Relaxed point defects in TiN2Li2 (P42/nmc)

Each is one defect in a periodic cell, named by the atoms that it adds and removes. Nearby atoms may have rearranged, and its site needn't be the most stable one. Unless it was free, the lattice is the bulk crystal's, which may come from another functional.

One N vacancy (Li40N39Ti20, net moment 1 μB), relaxed in r2SCAN:
99
Lattice="3.2344 9.7033 0 9.7033 -3.2344 0 22.641 -3.2344 -9.6381" pbc="T T T"
Ti 25.876 -3.26 -9.622
Ti 29.108 -3.209 -9.625
Ti 25.881 -0.048 -9.634
Ti 32.339 3.284 -9.628
N 29.141 -4.811 -8.512
N 25.843 -1.655 -8.515
N 29.101 -1.595 -8.545
N 25.878 1.532 -8.537
N 29.111 1.617 -8.533
N 32.343 1.701 -8.533
N 22.642 1.793 -8.508
N 25.875 4.675 -8.507
N 29.117 4.829 -8.542
Li 21.169 -1.601 -7.696
Li 24.115 -1.626 -7.688
Li 27.492 -4.834 -7.53
Li 27.493 -1.635 -7.53
Li 24.278 1.647 -7.531
Li 27.486 1.585 -7.524
Li 20.999 1.67 -7.538
Li 24.239 4.823 -7.521
Li 27.516 4.796 -7.53
Li 21.03 4.884 -7.519
Li 19.434 -3.182 -6.928
Li 25.85 -3.196 -6.922
Li 25.849 -0.054 -6.936
Li 19.43 -0.039 -6.926
Li 25.881 3.22 -6.922
Li 19.4 3.251 -6.918
Li 22.634 3.251 -6.921
Li 19.414 6.454 -6.916
Li 22.643 -3.429 -6.813
Li 22.641 0.197 -6.823
N 21.031 -3.257 -5.894
N 17.8 -3.227 -5.909
N 14.552 -0.03 -5.897
N 17.789 0.003 -5.925
N 21.028 0.027 -5.909
N 24.252 0.012 -5.905
N 17.778 3.228 -5.914
N 24.258 3.235 -5.904
N 21.019 3.253 -5.904
N 17.794 6.455 -5.906
Ti 11.319 -1.628 -4.795
Ti 14.569 -1.638 -4.804
Ti 17.793 -1.61 -4.827
Ti 21.035 -1.612 -4.847
Ti 14.547 1.611 -4.841
Ti 17.785 1.616 -4.825
Ti 21.011 1.634 -4.815
Ti 17.784 4.842 -4.815
Ti 14.56 4.855 -4.81
Ti 21.022 4.863 -4.807
N 19.423 -1.606 -3.756
N 12.946 -1.629 -3.724
N 16.19 -1.621 -3.715
N 12.937 1.612 -3.739
N 16.159 1.615 -3.746
N 19.396 1.627 -3.719
N 12.932 4.851 -3.738
N 16.172 4.85 -3.712
N 19.401 4.855 -3.73
N 12.933 8.085 -3.701
Li 9.707 0.02 -2.757
Li 16.187 -3.243 -2.705
Li 12.929 -0.012 -2.72
Li 16.17 0.008 -2.723
Li 9.703 3.231 -2.726
Li 12.94 3.236 -2.73
Li 16.166 3.222 -2.721
Li 9.71 6.485 -2.706
Li 12.936 6.456 -2.74
Li 16.162 6.471 -2.699
Li 14.566 -1.627 -2.096
Li 8.065 1.644 -2.111
Li 11.332 1.624 -2.139
Li 14.548 1.596 -2.127
Li 11.31 4.848 -2.119
Li 14.569 4.825 -2.101
Li 8.096 4.872 -2.117
Li 8.07 8.093 -2.103
Li 8.147 -1.607 -2.045
Li 11.264 -1.626 -2.038
N 11.331 -3.273 -1.074
N 4.85 -0.002 -1.078
N 8.074 0.04 -1.079
N 11.338 0.021 -1.089
N 4.858 3.224 -1.094
N 11.32 3.232 -1.111
N 14.556 3.199 -1.102
N 8.086 3.267 -1.101
N 8.081 6.481 -1.09
N 11.304 6.454 -1.08
Ti 9.71 0.313 -0.082
Ti 12.931 6.161 -0.071
Ti 6.469 3.248 -0.003
Ti 9.704 3.342 -0.017
Ti 3.234 6.361 -0.018
Ti 6.469 6.455 -0.001
